Relaxed point defects in Sr4Os6O19 (I23)

Each is one defect in a periodic cell, named by the atoms that it adds and removes. Nearby atoms may have rearranged, and its site needn't be the most stable one. Unless it was free, the lattice is the bulk crystal's, which may come from another functional.

One Os vacancy (O76Os23Sr16, net moment 2.6 μB), relaxed in r2SCAN:
115
Lattice="0 -9.2022 9.2022 9.2022 9.2022 0 -9.2022 0 9.2022" pbc="T T T"
Sr 1.338 1.573 1.312
Sr 7.84 7.869 1.355
O 4.615 4.584 1.508
O 0.02 0.024 3.096
O 0.014 -2.669 3.242
Sr 3.251 5.966 3.24
O -0.031 2.683 3.309
Sr 6.01 3.236 3.253
O -1.93 -1.335 4.565
Os 0 -1.28 4.575
O 1.936 -1.342 4.589
Os -3.316 0 4.601
Os 3.316 0 4.601
O -1.93 1.335 4.637
Os 0 1.28 4.627
O 1.936 1.342 4.613
O 4.603 1.506 4.628
O 4.626 4.601 4.605
O 7.72 4.609 4.626
O 4.606 7.696 4.615
O 1.554 4.622 4.668
Os 0.101 -4.605 5.894
O -0.031 -2.683 5.893
Os 0.005 4.604 5.888
O 0.014 2.669 5.96
Sr 3.235 3.242 5.979
Sr 6.013 5.951 5.99
O 0.02 -0.024 6.106
O -3.25 -0.032 6.539
O 3.264 -0.042 6.535
O 5.94 -0.033 6.537
O -5.932 0.062 6.537
O 1.354 -4.512 7.137
O -1.326 -4.635 7.266
O -1.351 4.582 7.272
O 1.339 4.626 7.275
O 4.572 4.604 7.698
Sr -1.362 1.333 7.847
Sr 7.795 1.419 7.806
O 4.64 -1.961 7.87
O -4.655 -1.928 7.867
Sr 1.338 -1.573 7.89
Os -4.587 -0.001 7.923
Os 4.599 -0.006 7.92
O 4.585 1.924 7.863
O -4.474 1.957 7.853
Sr 1.379 7.873 7.86
O 2.802 -5.937 9.119
O 0.001 -9.121 9.195
O -0.158 -6.025 9.211
O -2.707 -5.9 9.219
Os -1.208 -4.601 9.202
Os -4.616 -3.316 9.203
O -2.707 -3.302 9.186
Os 4.561 -3.319 9.208
O -0.158 -3.177 9.193
O 0.001 -0.082 9.21
O 3.1 -0.082 9.207
O -3.085 -0.042 9.21
O 6.117 0.042 9.194
O -6.103 0.082 9.198
O -0.008 3.091 9.198
Os -4.641 3.319 9.196
O -2.679 3.294 9.221
O 2.644 3.251 9.18
Os 4.586 3.316 9.201
Os -1.281 4.601 9.202
Os 1.281 4.601 9.202
O -2.679 5.909 9.184
O 2.644 5.951 9.225
O -0.008 6.111 9.206
O 2.802 -3.265 9.286
O -4.617 -1.924 10.541
Os -4.603 0.006 10.484
Os 4.615 0.001 10.482
Sr 1.379 1.329 10.544
O 4.548 1.928 10.537
O -4.562 1.961 10.534
O 4.728 -1.957 10.551
Sr -1.407 -1.419 10.599
O -4.63 -4.604 10.706
O -1.326 -4.567 11.138
O -1.351 4.62 11.133
O 1.339 4.576 11.129
O 1.354 -4.691 11.267
O 3.271 -0.062 11.867
O -5.938 0.042 11.869
O -3.262 0.033 11.867
O 5.952 0.032 11.865
O 0.012 -0.014 12.298
Sr -3.189 -5.951 12.414
Sr -5.968 -3.242 12.425
O -0.04 2.664 12.445
Os 0.101 -4.597 12.51
O 0.035 -2.691 12.507
Os 0.005 4.599 12.516
O -7.648 -4.622 13.737
O -4.596 -7.696 13.789
O -4.577 -4.601 13.8
O -1.483 -4.609 13.779
O -4.599 -1.506 13.776
O -1.93 -1.336 13.78
Os 0.003 -1.282 13.826
O 1.939 -1.339 13.845
Os -3.321 0 13.803
Os 3.324 0 13.803
O -1.93 1.336 13.827
Os 0.003 1.282 13.781
O 1.939 1.339 13.762
O 0.035 2.691 15.1
Sr -5.951 -5.966 15.164
Sr -3.192 -3.236 15.151
O -0.04 -2.664 15.162
O 0.012 0.014 15.308
O -4.587 -4.584 16.896
